Relaxed point defects in ZnGe2BeAs4 (P-42c)

Each is one defect in a periodic cell, named by the atoms that it adds and removes. Nearby atoms may have rearranged, and its site needn't be the most stable one. Unless it was free, the lattice is the bulk crystal's, which may come from another functional.

Zn in place of one As atom (As31Be8Ge16Zn9, charge -1), loosely relaxed in r2SCAN:
64
Lattice="11.0493 0 0 0 11.0493 0 0 0 11.075" pbc="T T T"
Ge 8.297 2.799 0.009
Zn 5.529 5.522 0.003
Ge 8.308 8.279 0
Zn 0.047 10.924 0.078
As 6.954 1.3 1.417
As 4.063 4.252 1.404
As 1.435 6.806 1.411
As 6.994 6.783 1.424
As 4.066 9.767 1.435
Zn 1.62 1.268 1.525
As 9.569 4.289 1.466
As 9.596 9.761 1.51
Ge 0.028 2.719 2.649
Ge 5.496 2.778 2.722
Ge 5.548 8.277 2.719
Be 8.251 0.047 2.815
Be 2.743 5.525 2.779
Be 8.243 5.525 2.801
Ge 0.001 8.247 2.789
Be 2.7 10.804 2.809
As 4.019 1.268 4.003
As 9.623 1.326 4.074
As 1.388 4.248 4.082
As 6.922 4.217 4.115
As 4.112 6.804 4.072
As 9.611 6.78 4.113
As 6.933 9.768 4.099
As 1.396 9.695 4.179
Zn 5.494 0.02 5.51
Zn 11.023 0.049 5.53
Ge 8.287 2.734 5.519
Ge 2.735 2.78 5.484
Zn 5.528 5.544 5.535
Ge 8.294 8.305 5.528
Zn 0.01 5.519 5.561
Ge 2.77 8.242 5.552
As 4.231 4.094 6.926
As 6.806 1.446 6.986
As 1.28 1.467 6.975
As 9.753 4.072 6.962
As 1.285 6.968 6.999
As 6.806 6.996 6.98
As 4.238 9.615 6.951
As 9.764 9.643 6.973
Ge 2.794 0.032 8.279
Be 0.004 2.802 8.338
Be 5.533 2.799 8.266
Ge 2.763 5.522 8.286
Ge 8.289 5.53 8.284
Be 5.527 8.333 8.328
Be 11.043 8.324 8.305
Ge 8.308 0.013 8.351
As 4.284 1.48 9.562
As 1.308 4.129 9.618
As 6.811 4.106 9.623
As 4.263 6.946 9.611
As 9.782 6.961 9.613
As 1.328 9.634 9.628
As 9.853 1.434 9.733
As 6.814 9.646 9.686
Ge 2.713 2.704 11.026
Zn 5.479 0.052 11.068
Zn 11.031 5.513 11.07
Ge 2.78 8.272 11.055

Zn in place of one Ge atom (As32Be8Ge15Zn9, charge -2), relaxed in r2SCAN:
64
Lattice="11.0493 0 0 0 11.0493 0 0 0 11.075" pbc="T T T"
Zn 0.013 0.01 0.056
Zn 5.499 5.513 0.062
As 1.467 1.28 1.43
As 6.942 1.298 1.426
As 9.627 4.228 1.441
As 1.447 6.786 1.403
As 6.98 6.817 1.418
As 4.067 9.783 1.442
As 9.588 9.763 1.44
As 4.057 4.235 1.456
Ge 0.041 2.708 2.734
Ge 5.511 2.82 2.746
Ge 0.02 8.284 2.735
Ge 5.528 8.295 2.746
Be 2.707 0.019 2.795
Be 8.262 0.023 2.78
Be 2.78 5.529 2.78
Be 8.282 5.525 2.773
As 4.12 1.283 4.082
As 9.633 1.278 4.09
As 1.424 4.233 4.101
As 6.965 4.238 4.116
As 4.111 6.808 4.087
As 9.645 6.801 4.075
As 1.428 9.747 4.118
As 6.95 9.763 4.111
Zn 0.009 0.004 5.545
Ge 8.292 2.742 5.518
Ge 2.772 2.756 5.521
Zn 0.008 5.526 5.543
Zn 5.528 5.526 5.544
Ge 2.784 8.281 5.527
Ge 8.3 8.276 5.523
Zn 5.526 0.006 5.551
As 9.747 4.085 6.945
As 1.287 1.449 6.986
As 6.799 1.464 6.988
As 4.231 4.096 6.962
As 1.287 6.987 6.971
As 6.802 6.984 6.989
As 4.225 9.619 6.966
As 9.754 9.618 6.968
Ge 2.798 0.024 8.32
Ge 8.269 0.002 8.307
Be 5.494 2.763 8.324
Be 11.035 2.82 8.308
Ge 2.712 5.504 8.304
Ge 8.277 5.514 8.3
Be 5.5 8.317 8.329
Be 11.042 8.312 8.322
As 9.785 1.414 9.625
As 4.23 1.45 9.618
As 1.309 4.063 9.61
As 4.245 6.919 9.622
As 9.778 6.933 9.627
As 1.287 9.642 9.649
As 6.794 4.104 9.661
As 6.799 9.632 9.667
Zn 5.49 0.037 11.048
Zn 0.027 5.472 11.024
Zn 2.764 2.76 11.072
Ge 8.295 2.753 11.064
Ge 2.773 8.279 11.053
Ge 8.3 8.277 11.051

Ge in place of one Be atom (As32Be7Ge17Zn8, charge +2), loosely relaxed in r2SCAN:
64
Lattice="11.0493 0 0 0 11.0493 0 0 0 11.075" pbc="T T T"
Zn 5.52 5.513 0.004
Zn 11.046 5.527 0.004
As 1.335 1.367 1.344
As 4.197 9.667 1.32
As 6.976 1.29 1.421
As 4.069 4.249 1.446
As 9.595 4.258 1.437
As 1.441 6.806 1.425
As 6.977 6.788 1.404
As 9.576 9.762 1.453
Ge 5.57 2.803 2.723
Ge 11.016 8.255 2.726
Be 8.263 0.017 2.785
Ge 11.011 2.812 2.806
Be 2.739 5.535 2.781
Be 8.267 5.537 2.787
Ge 5.582 8.239 2.787
Ge 2.764 11.034 2.759
As 9.613 1.287 4.092
As 1.423 4.254 4.118
As 6.953 4.251 4.118
As 4.106 6.792 4.08
As 9.632 6.787 4.093
As 6.966 9.757 4.106
As 4.202 1.348 4.182
As 1.318 9.705 4.214
Ge 8.283 2.766 5.537
Zn 5.526 5.532 5.545
Ge 8.297 8.268 5.526
Zn 10.993 0.076 5.6
Ge 2.726 2.787 5.559
Zn 11.045 5.527 5.557
Ge 2.797 8.238 5.56
Zn 5.582 10.99 5.593
As 1.268 1.468 7.008
As 6.804 1.459 6.991
As 4.237 4.093 6.954
As 9.757 4.089 6.966
As 1.274 6.968 6.991
As 6.803 6.973 6.981
As 4.233 9.604 6.975
As 9.757 9.6 6.963
Be 5.507 2.792 8.315
Be 11.02 2.797 8.337
Ge 2.752 5.514 8.288
Ge 8.275 5.516 8.296
Be 5.515 8.301 8.318
Be 11.033 8.307 8.319
Ge 2.751 11.045 8.289
Ge 8.283 11.046 8.289
As 4.244 1.418 9.605
As 9.769 1.412 9.624
As 1.282 4.111 9.647
As 6.807 4.093 9.648
As 4.262 6.915 9.603
As 9.777 6.933 9.615
As 1.286 9.622 9.638
As 6.828 9.606 9.632
Zn 5.584 0.057 11.019
Ge 2.798 2.788 11.024
Ge 2.742 8.222 11.006
Ge 8.301 2.759 11.056
Ge 8.302 8.266 11.054
Zn 10.994 10.984 11.053

Ge in place of one Zn atom (As32Be8Ge17Zn7, charge +2), loosely relaxed in r2SCAN:
64
Lattice="11.0493 0 0 0 11.0493 0 0 0 11.075" pbc="T T T"
Ge 8.267 2.779 0.045
Zn -0.001 5.52 0.006
Zn 5.522 5.52 0.006
Ge 2.811 8.248 0.027
Ge 0.01 11.029 0.001
Zn 5.524 11.045 0.009
As 1.443 1.314 1.44
As 6.94 1.293 1.435
As 4.07 4.241 1.447
As 1.443 6.796 1.421
As 6.963 6.819 1.424
As 4.087 9.771 1.45
As 9.59 4.274 1.453
As 9.582 9.753 1.466
Be 8.257 0.071 2.795
Ge 5.524 2.78 2.774
Ge 11.002 2.797 2.785
Be 2.744 5.532 2.785
Be 8.256 5.554 2.794
Ge 0.058 8.273 2.782
Ge 5.536 8.291 2.763
Be 2.745 11.016 2.791
As 4.103 1.273 4.077
As 9.631 1.282 4.104
As 1.433 4.229 4.109
As 6.952 4.244 4.12
As 4.118 6.792 4.08
As 9.638 6.809 4.082
As 1.434 9.763 4.129
As 6.964 9.763 4.102
Zn 0.002 0.002 5.544
Zn 5.529 0.004 5.543
Ge 2.78 2.75 5.524
Ge 8.29 2.762 5.536
Zn 0.006 5.527 5.545
Zn 5.528 5.528 5.544
Ge 2.782 8.265 5.519
Ge 8.292 8.273 5.522
As 9.765 9.605 6.948
As 1.278 1.452 6.97
As 6.809 1.452 6.991
As 4.246 4.082 6.954
As 9.77 4.076 6.969
As 1.29 6.982 6.986
As 6.808 6.969 6.979
As 4.243 9.595 6.958
Ge 2.788 0.031 8.258
Be 0.035 2.786 8.319
Be 5.515 2.783 8.32
Ge 2.763 5.511 8.281
Ge 8.284 5.512 8.287
Be 5.518 8.301 8.316
Be 10.991 8.295 8.308
Ge 8.263 10.995 8.274
As 4.264 1.408 9.621
As 9.749 1.428 9.626
As 1.289 4.11 9.645
As 6.82 4.09 9.647
As 4.251 6.934 9.607
As 9.78 6.922 9.616
As 1.324 9.593 9.622
As 6.799 9.618 9.651
Ge 2.793 2.776 11.018
Ge 8.283 8.25 11.019

One interstitial Ga atom (As32Be8GaGe16Zn8, charge +3), loosely relaxed in r2SCAN:
65
Lattice="11.0493 0 0 0 11.0493 0 0 0 11.075" pbc="T T T"
Zn 11.04 5.523 0.006
Ge 2.77 8.256 0.015
Zn 5.528 10.993 0
As 7.009 1.222 1.373
As 1.387 1.32 1.358
As 4.154 4.223 1.367
As 9.543 4.287 1.42
As 1.421 6.793 1.429
As 6.965 6.832 1.437
As 4.076 9.76 1.442
As 9.598 9.751 1.461
Ge 5.734 2.767 2.738
Ga 2.757 2.783 2.774
Ge 10.861 2.764 2.765
Be 2.734 5.582 2.794
Be 8.262 5.57 2.792
Ge 0.026 8.302 2.762
Ge 5.507 8.277 2.758
Be 2.744 11.007 2.783
Be 8.262 11.029 2.78
As 9.581 1.23 4.118
As 4.175 1.312 4.134
As 6.997 4.28 4.144
As 4.111 6.782 4.097
As 9.63 6.833 4.065
As 6.952 9.728 4.082
As 1.423 9.778 4.12
As 1.34 4.202 4.207
Ge 8.296 2.758 5.541
Ge 2.77 8.28 5.503
Ge 8.288 8.276 5.536
Zn 5.531 5.531 5.55
Zn 10.938 5.658 5.642
Zn 5.641 10.939 5.626
Zn 11.047 11.045 5.551
Ge 2.761 2.738 5.726
As 4.228 9.584 6.95
As 1.247 1.395 7.049
As 6.802 1.464 6.985
As 4.255 4.131 7.009
As 9.761 4.075 6.972
As 1.288 7.017 6.986
As 6.803 6.97 6.986
As 9.757 9.612 6.957
Be 5.506 2.775 8.318
Be 11.035 2.794 8.327
Ge 8.275 5.52 8.299
Ge 2.747 5.561 8.293
Be 5.519 8.311 8.316
Be 11.01 8.313 8.33
Ge 2.758 10.985 8.3
Ge 8.285 11.045 8.286
As 4.293 1.338 9.576
As 9.781 1.422 9.61
As 1.266 4.142 9.611
As 6.815 4.064 9.636
As 9.771 6.929 9.623
As 4.233 6.969 9.614
As 6.832 9.612 9.634
As 1.306 9.579 9.661
Ge 2.792 2.745 10.864
Ge 8.304 2.743 11.046
Zn 5.643 5.636 10.962
Zn 10.952 10.931 10.99
Ge 8.303 8.275 11.058

Ga in place of one Be atom (As32Be7GaGe16Zn8, charge +1), loosely relaxed in r2SCAN:
64
Lattice="11.0493 0 0 0 11.0493 0 0 0 11.075" pbc="T T T"
Zn 5.521 5.519 0.006
Zn 11.048 5.524 0.004
As 1.347 1.367 1.348
As 4.178 9.667 1.339
As 6.967 1.293 1.426
As 4.071 4.249 1.445
As 9.59 4.262 1.439
As 1.438 6.805 1.425
As 6.98 6.788 1.412
As 9.587 9.762 1.453
Ge 5.56 2.801 2.746
Ge 11.025 8.259 2.747
Be 8.263 0.016 2.784
Ge 11.025 2.804 2.775
Be 2.74 5.535 2.782
Be 8.267 5.536 2.784
Ge 5.57 8.247 2.768
Ga 2.759 11.036 2.766
As 9.625 1.286 4.083
As 1.424 4.248 4.114
As 6.959 4.254 4.115
As 4.108 6.793 4.081
As 9.627 6.783 4.089
As 6.957 9.758 4.106
As 4.192 1.355 4.172
As 1.329 9.697 4.204
Ge 2.751 2.783 5.55
Ge 8.288 2.758 5.53
Zn 5.527 5.53 5.544
Ge 2.777 8.243 5.549
Ge 8.297 8.271 5.523
Zn 11.005 0.054 5.585
Zn 0 5.525 5.55
Zn 5.564 11.015 5.577
As 1.276 1.464 6.995
As 6.806 1.451 6.99
As 4.234 4.098 6.964
As 9.76 4.085 6.962
As 1.277 6.964 6.992
As 6.801 6.977 6.982
As 4.231 9.604 6.965
As 9.754 9.608 6.965
Be 5.507 2.787 8.316
Be 11.027 2.788 8.33
Ge 2.754 5.516 8.291
Ge 8.276 5.516 8.293
Be 5.512 8.307 8.32
Be 11.034 8.309 8.319
Ge 2.753 11.045 8.29
Ge 8.279 11.042 8.292
As 4.243 1.417 9.615
As 9.767 1.406 9.619
As 1.286 4.109 9.641
As 6.807 4.093 9.649
As 4.256 6.919 9.606
As 9.775 6.935 9.617
As 1.289 9.62 9.644
As 6.821 9.617 9.64
Zn 5.563 0.036 11.043
Ge 2.78 2.782 11.035
Ge 2.758 8.231 11.022
Ge 8.3 2.755 11.06
Ge 8.299 8.27 11.058
Zn 11.009 11.007 11.06

Ga in place of one Zn atom (As32Be8GaGe16Zn7, charge +1), loosely relaxed in r2SCAN:
64
Lattice="11.0493 0 0 0 11.0493 0 0 0 11.075" pbc="T T T"
Ge 8.281 2.764 0.014
Zn -0.001 5.523 0.006
Zn 5.523 5.519 0.007
Ge 2.795 8.264 0.007
Ga 0.003 11.039 0.007
Zn 5.523 11.044 0.007
As 1.443 1.306 1.434
As 6.953 1.287 1.428
As 4.073 4.243 1.446
As 9.595 4.259 1.447
As 1.444 6.805 1.421
As 6.963 6.813 1.422
As 4.082 9.77 1.449
As 9.589 9.759 1.459
Be 8.262 0.036 2.791
Ge 5.53 2.773 2.763
Ge 11.032 2.786 2.772
Be 2.744 5.536 2.785
Be 8.261 5.544 2.788
Ge 0.033 8.281 2.769
Ge 5.537 8.292 2.76
Be 2.745 11.043 2.788
As 4.11 1.274 4.081
As 9.637 1.278 4.093
As 1.43 4.237 4.112
As 6.952 4.24 4.116
As 4.116 6.799 4.084
As 9.64 6.801 4.082
As 1.433 9.762 4.119
As 6.959 9.761 4.112
Zn 0.004 0 5.543
Zn 5.53 0.003 5.543
Ge 2.774 2.749 5.523
Ge 8.295 2.756 5.53
Zn 0.004 5.526 5.546
Zn 5.528 5.527 5.545
Ge 2.775 8.27 5.525
Ge 8.3 8.273 5.523
As 1.281 1.447 6.978
As 6.807 1.451 6.986
As 4.241 4.082 6.956
As 9.767 4.081 6.964
As 1.283 6.974 6.985
As 6.805 6.975 6.981
As 4.242 9.604 6.957
As 9.764 9.61 6.956
Ge 2.773 0.006 8.278
Be 0.011 2.785 8.319
Be 5.515 2.784 8.321
Ge 2.761 5.514 8.288
Ge 8.283 5.516 8.288
Be 5.514 8.305 8.321
Be 11.016 8.301 8.313
Ge 8.271 11.021 8.286
As 4.257 1.409 9.62
As 9.76 1.423 9.622
As 1.288 4.103 9.648
As 6.818 4.095 9.649
As 4.251 6.934 9.617
As 9.777 6.929 9.618
As 1.305 9.606 9.637
As 6.808 9.618 9.652
Ge 2.786 2.764 11.04
Ge 8.293 8.261 11.043
